Relaxed structures: P63/mcm Zr5Ge3(0001) on P-3m1 La2O3(0001)

1 cell of Zr5Ge3(0001) on 4 of La2O3(0001), with [2-1-10] along [11-20]; the film is strained by −2.6% and −2.6% in the plane and +1.6% along its normal. The learned potential PET-MAD placed the film on the substrate, for up to three pairs of terminations. DFT then relaxed up to 6 Å on each side of the interface, with the rest of the substrate held and the rest of the film rigid, and the same atoms of each slab alone.

The interface (15 Ge, 24 La, 36 O and 25 Zr atoms), relaxed in r2SCAN+rVV10:
100
Lattice="7.8482 0 0 -3.9241 6.7967 0 0 0 44.8" pbc="T T F"
O -0.001 2.262 6.533
O 3.923 2.262 6.533
O -1.963 5.66 6.533
O 1.961 5.66 6.533
La 1.959 1.127 7.161
La 5.883 1.127 7.161
La -0.003 4.525 7.161
La 3.921 4.525 7.161
O 0.003 0.007 8.696
O 3.927 0.007 8.696
O -1.959 3.405 8.696
O 1.965 3.405 8.696
La -0.003 2.263 10.191
La 3.921 2.263 10.191
La -1.965 5.662 10.191
La 1.959 5.662 10.191
O 1.964 1.134 10.864
O 5.888 1.134 10.864
O 0.002 4.532 10.864
O 3.926 4.532 10.864
O 0 2.266 12.63
O 3.924 2.266 12.63
O -1.962 5.664 12.63
O 1.962 5.664 12.63
La 1.962 1.133 13.288
La 5.886 1.133 13.288
La 0 4.531 13.288
La 3.924 4.531 13.288
O 0 0 14.778
O 3.924 0 14.778
O -1.962 3.398 14.778
O 1.962 3.398 14.778
La 0 2.266 16.269
La 3.924 2.266 16.269
La -1.962 5.664 16.269
La 1.962 5.664 16.269
O 1.962 1.133 16.927
O 5.886 1.133 16.927
O 0 4.531 16.927
O 3.924 4.531 16.927
O -1.962 5.664 18.62
O 3.942 2.242 18.789
O -0.03 2.262 18.788
O 1.974 5.694 18.788
La 1.939 1.09 19.354
La 3.97 4.533 19.354
La -0.023 4.572 19.355
La 5.887 1.135 19.56
O 3.515 0.1 20.86
O -1.67 3.701 20.858
O 4.041 6.397 20.858
O 1.96 3.411 21.414
O 5.885 1.132 22.207
La -1.966 5.666 22.317
La 3.68 1.891 22.629
La -0.212 2.661 22.628
La 2.398 5.639 22.621
O 1.207 0.959 23.327
O 4.481 3.954 23.33
O 0.217 5.296 23.331
Zr 1.07 0.583 25.354
Zr 4.862 4.035 25.357
Zr -0.035 5.592 25.359
Ge 3.543 1.494 25.669
Ge -0.475 2.991 25.668
Ge 2.835 5.723 25.657
Zr 5.891 1.133 26.8
Zr 1.968 3.407 26.78
Ge 0.434 1.534 28.305
Ge 4.35 3.005 28.31
Ge 1.114 5.665 28.312
Zr 2.945 0.567 28.375
Zr -0.978 3.97 28.376
Zr 3.93 5.667 28.372
Zr 5.893 1.136 29.732
Zr 1.965 3.401 29.724
Zr 0.981 0.577 31.176
Ge 3.499 1.524 31.175
Ge -0.424 3.012 31.175
Zr 4.905 3.956 31.175
Zr 0.017 5.668 31.178
Ge 2.827 5.666 31.175
Zr 5.892 1.135 32.596
Zr 1.967 3.401 32.596
Zr 2.955 0.581 34.012
Ge 0.43 1.532 34.002
Ge 4.356 3.008 34.007
Zr -0.971 3.957 34.008
Ge 1.116 5.665 34.006
Zr 3.914 5.668 34.013
Zr 5.893 1.134 35.435
Zr 1.964 3.4 35.432
Zr 0.981 0.566 36.746
Zr 4.908 3.967 36.739
Zr 0.002 5.669 36.749
Ge 3.517 1.558 36.918
Ge -0.405 2.979 36.918
Ge 2.786 5.662 36.914
Zr 5.892 1.128 38.246
Zr 1.966 3.403 38.249

The strained slab of P63/mcm Zr5Ge3(0001) alone (15 Ge and 25 Zr atoms), relaxed in r2SCAN+rVV10:
40
Lattice="7.8482 0 0 -3.9241 6.7967 0 0 0 25.92" pbc="T T F"
Ge 3.486 1.496 6.534
Ge -0.437 3.043 6.527
Ge 2.863 5.669 6.525
Zr 0.97 0.603 6.716
Zr 4.895 3.938 6.711
Zr 0.046 5.668 6.717
Zr 5.897 1.138 7.806
Zr 1.971 3.406 7.806
Zr 2.957 0.58 9.422
Ge 0.433 1.539 9.378
Ge 4.356 3.003 9.375
Zr -0.966 3.96 9.42
Ge 1.125 5.67 9.379
Zr 3.921 5.669 9.419
Zr 5.895 1.139 10.806
Zr 1.971 3.403 10.806
Zr 0.985 0.58 12.237
Ge 3.503 1.527 12.236
Ge -0.42 3.015 12.236
Zr 4.909 3.959 12.236
Zr 0.021 5.671 12.239
Ge 2.831 5.669 12.236
Zr 5.896 1.138 13.657
Zr 1.971 3.404 13.657
Zr 2.959 0.584 15.073
Ge 0.434 1.535 15.063
Ge 4.36 3.011 15.068
Zr -0.967 3.96 15.069
Ge 1.119 5.668 15.067
Zr 3.918 5.67 15.073
Zr 5.896 1.137 16.495
Zr 1.968 3.403 16.493
Zr 0.985 0.569 17.807
Zr 4.912 3.97 17.799
Zr 0.006 5.672 17.81
Ge 3.521 1.562 17.979
Ge -0.402 2.982 17.979
Ge 2.79 5.665 17.975
Zr 5.895 1.131 19.307
Zr 1.97 3.406 19.31

The interface (15 Ge, 24 La, 36 O and 25 Zr atoms), relaxed in r2SCAN+rVV10:
100
Lattice="7.8482 0 0 -3.9241 6.7967 0 0 0 44.8" pbc="T T F"
O -0.001 2.262 6.63
O 3.923 2.262 6.63
O -1.963 5.66 6.63
O 1.961 5.66 6.63
La 1.959 1.127 7.258
La 5.883 1.127 7.258
La -0.003 4.525 7.258
La 3.921 4.525 7.258
O 0.003 0.007 8.793
O 3.927 0.007 8.793
O -1.959 3.405 8.793
O 1.965 3.405 8.793
La -0.003 2.263 10.288
La 3.921 2.263 10.288
La -1.965 5.662 10.288
La 1.959 5.662 10.288
O 1.964 1.134 10.961
O 5.888 1.134 10.961
O 0.002 4.532 10.961
O 3.926 4.532 10.961
O 0 2.266 12.727
O 3.924 2.266 12.727
O -1.962 5.664 12.727
O 1.962 5.664 12.727
La 1.962 1.133 13.385
La 5.886 1.133 13.385
La 0 4.531 13.385
La 3.924 4.531 13.385
O 0 0 14.876
O 3.924 0 14.876
O -1.962 3.398 14.876
O 1.962 3.398 14.876
La 0 2.266 16.366
La 3.924 2.266 16.366
La -1.962 5.664 16.366
La 1.962 5.664 16.366
O 1.962 1.133 17.024
O 5.886 1.133 17.024
O 0 4.531 17.024
O 3.924 4.531 17.024
O 0.019 2.228 18.73
O 2.03 5.669 18.823
O 3.906 2.283 18.859
O -2.049 5.704 18.93
La -0.014 4.527 19.426
La 1.935 1.191 19.485
La 5.902 1.155 19.487
La 3.89 4.497 19.555
O 1.604 3.524 20.926
O -0.058 0.203 21.045
O -1.618 3.287 20.965
O 0.141 6.57 21.022
La 1.927 5.62 22.333
La -2.002 5.798 22.323
La 0.053 2.354 22.374
O 3.95 4.407 22.404
O 2.109 1.237 22.877
La 4.015 2.33 23.307
O -0.108 4.662 23.345
O 6.105 0.978 23.468
Zr 6.791 0.579 25.335
Zr -0.372 4.795 25.332
Ge -3.001 5.438 26.053
Ge 0.11 2.618 26.862
Zr 2.321 4.324 26.928
Zr 5.117 2.7 27.047
Ge 0.837 6.741 26.963
Zr 2.29 1.01 27.067
Zr 7.269 0.25 28.25
Zr -0.84 4.91 28.262
Ge 1.671 5.24 29.635
Ge 6.297 2.565 29.677
Zr 4.217 0.857 29.787
Zr 1.237 2.586 29.76
Zr 4.168 4.224 29.846
Ge -2.236 6.727 29.763
Zr 7.141 0.303 31.146
Zr -0.706 4.834 31.145
Zr 2.231 0.858 32.566
Ge 0.153 2.568 32.566
Zr 5.191 2.57 32.569
Zr 2.231 4.275 32.567
Ge 4.749 5.223 32.566
Ge 0.826 6.711 32.566
Zr 7.142 0.302 33.987
Zr -0.704 4.833 33.987
Zr 4.194 0.876 35.379
Zr 1.261 2.569 35.373
Ge 6.304 2.568 35.44
Zr 4.194 4.261 35.377
Ge 1.673 5.244 35.441
Ge -2.251 6.691 35.437
Zr 7.143 0.302 36.942
Zr -0.709 4.834 36.94
Zr 2.235 0.869 38.125
Zr 5.179 2.569 38.13
Zr 2.239 4.267 38.126
Ge 0.156 2.568 38.18
Ge 4.752 5.22 38.188
Ge 0.827 6.711 38.184

The strained slab of P63/mcm Zr5Ge3(0001) alone (15 Ge and 25 Zr atoms), relaxed in r2SCAN+rVV10:
40
Lattice="7.8482 0 0 -3.9241 6.7967 0 0 0 25.92" pbc="T T F"
Zr 7.165 0.407 6.582
Zr -0.76 4.961 6.581
Ge 0.093 2.685 7.827
Ge 0.836 6.783 7.799
Ge 4.749 5.363 7.886
Zr 2.233 1.001 8.212
Zr 5.142 2.677 8.23
Zr 2.229 4.358 8.238
Zr 7.116 0.417 9.41
Zr -0.715 4.948 9.41
Ge 1.664 0.023 10.871
Zr 4.185 0.976 10.905
Zr 1.228 2.682 10.898
Ge 6.273 2.683 10.879
Zr 4.187 4.391 10.907
Ge 1.665 5.342 10.885
Zr 7.124 0.417 12.29
Zr -0.724 4.948 12.29
Ge 4.733 0.028 13.711
Zr 2.214 0.972 13.711
Ge 0.136 2.682 13.71
Zr 5.174 2.684 13.713
Zr 2.214 4.389 13.712
Ge 4.732 5.337 13.71
Zr 7.125 0.416 15.132
Zr -0.721 4.948 15.132
Zr 4.176 0.991 16.524
Zr 1.244 2.683 16.517
Zr 4.177 4.375 16.522
Ge 1.656 0.009 16.582
Ge 6.287 2.682 16.584
Ge 1.655 5.358 16.585
Zr 7.126 0.416 18.087
Zr -0.726 4.948 18.084
Ge 4.734 0.028 19.329
Zr 2.218 0.983 19.27
Ge 0.139 2.683 19.324
Zr 5.162 2.684 19.274
Zr 2.222 4.381 19.27
Ge 4.735 5.334 19.333

The interface (15 Ge, 24 La, 36 O and 25 Zr atoms), relaxed in r2SCAN+rVV10:
100
Lattice="7.8482 0 0 -3.9241 6.7967 0 0 0 46.08" pbc="T T F"
O -0.001 2.262 7.119
O 3.923 2.262 7.119
O -1.963 5.66 7.119
O 1.961 5.66 7.119
La 1.959 1.127 7.747
La 5.883 1.127 7.747
La -0.003 4.525 7.747
La 3.921 4.525 7.747
O 0.003 0.007 9.281
O 3.927 0.007 9.281
O -1.959 3.405 9.281
O 1.965 3.405 9.281
La -0.003 2.263 10.776
La 3.921 2.263 10.776
La -1.965 5.662 10.776
La 1.959 5.662 10.776
O 1.964 1.134 11.449
O 5.888 1.134 11.449
O 0.002 4.532 11.449
O 3.926 4.532 11.449
O 0 2.266 13.215
O 3.924 2.266 13.215
O -1.962 5.664 13.215
O 1.962 5.664 13.215
La 1.962 1.133 13.873
La 5.886 1.133 13.873
La 0 4.531 13.873
La 3.924 4.531 13.873
O 0 0 15.364
O 3.924 0 15.364
O -1.962 3.398 15.364
O 1.962 3.398 15.364
La 0 2.266 16.854
La 3.924 2.266 16.854
La -1.962 5.664 16.854
La 1.962 5.664 16.854
O 1.962 1.133 17.512
O 5.886 1.133 17.512
O 0 4.531 17.512
O 3.924 4.531 17.512
O 1.962 5.664 19.191
O 0.026 2.23 19.366
O 3.88 2.26 19.363
O -1.945 5.705 19.364
La 1.963 1.133 20.034
La 5.857 1.088 19.957
La 0.053 4.529 19.956
La 3.9 4.577 19.958
O 2.08 3.726 21.486
O 0.224 6.531 21.485
O 3.58 6.732 21.488
O 5.883 3.401 21.562
O 1.96 1.132 22.726
La -0.143 2.008 22.967
La 3.767 2.515 22.973
La -1.673 5.67 22.966
La 1.959 5.664 23.02
O 5.433 1.235 23.98
O 0.137 4.087 23.979
O 4.237 4.873 23.983
Zr 5.886 3.398 25.004
Zr 5.009 0.585 26.073
Zr 0.911 4.045 26.072
Zr 3.887 5.563 26.074
Ge 3.42 2.932 26.248
Ge -1.133 5.766 26.247
Ge -0.327 1.496 26.25
Zr 1.962 1.132 27.521
Zr -1.963 3.399 27.625
Ge 4.345 1.515 29.009
Ge 0.437 3.002 29.012
Ge -2.823 5.674 29.011
Zr 6.862 0.561 29.056
Zr 2.942 3.969 29.055
Zr 0.004 5.661 29.053
Zr 1.963 1.132 30.439
Zr 5.884 3.398 30.421
Zr 4.899 0.573 31.869
Ge -0.431 1.521 31.868
Ge 3.494 3.009 31.868
Zr 0.975 3.953 31.868
Ge -1.103 5.663 31.867
Zr 3.936 5.665 31.87
Zr 1.962 1.131 33.289
Zr -1.962 3.398 33.289
Zr 6.872 0.578 34.703
Ge 4.34 1.525 34.709
Ge 0.432 2.995 34.703
Zr 2.949 3.949 34.699
Ge -2.818 5.672 34.704
Zr -0.022 5.665 34.701
Zr -1.962 3.399 36.094
Zr 1.963 1.129 36.223
Zr 4.905 0.559 37.419
Zr 0.987 3.966 37.419
Zr 3.918 5.664 37.425
Ge -0.426 1.558 37.556
Ge 3.529 2.986 37.555
Ge -1.131 5.644 37.567
Zr -1.959 3.398 38.902

The strained slab of P63/mcm Zr5Ge3(0001) alone (15 Ge and 25 Zr atoms), relaxed in r2SCAN+rVV10:
40
Lattice="7.8482 0 0 -3.9241 6.7967 0 0 0 28" pbc="T T F"
Zr 5.882 3.392 6.952
Ge -0.428 1.541 8.179
Ge 3.505 2.984 8.172
Ge -1.132 5.656 8.168
Zr 4.905 0.54 8.518
Zr 0.993 3.975 8.515
Zr 3.891 5.664 8.522
Zr 1.959 1.123 9.557
Zr 5.882 3.398 9.737
Ge 4.324 1.516 11.147
Ge 0.44 2.981 11.148
Zr 6.866 0.574 11.165
Zr 2.95 3.952 11.171
Ge -2.811 5.682 11.154
Zr -0.01 5.654 11.178
Zr 1.961 1.129 12.578
Zr 5.883 3.392 12.564
Zr 4.898 0.569 13.998
Ge -0.432 1.517 13.997
Ge 3.493 3.004 13.997
Zr 0.974 3.948 13.997
Ge -1.104 5.658 13.996
Zr 3.934 5.661 13.999
Zr 1.961 1.127 15.418
Zr 5.884 3.393 15.418
Zr 6.87 0.573 16.832
Ge 4.339 1.52 16.838
Ge 0.431 2.99 16.832
Zr 2.947 3.945 16.828
Ge -2.82 5.667 16.833
Zr -0.024 5.661 16.83
Zr 5.885 3.395 18.223
Zr 1.961 1.125 18.352
Zr 4.904 0.555 19.548
Zr 0.986 3.961 19.547
Zr 3.916 5.66 19.554
Ge -0.428 1.553 19.685
Ge 3.527 2.982 19.684
Ge -1.133 5.64 19.696
Zr 5.888 3.394 21.031
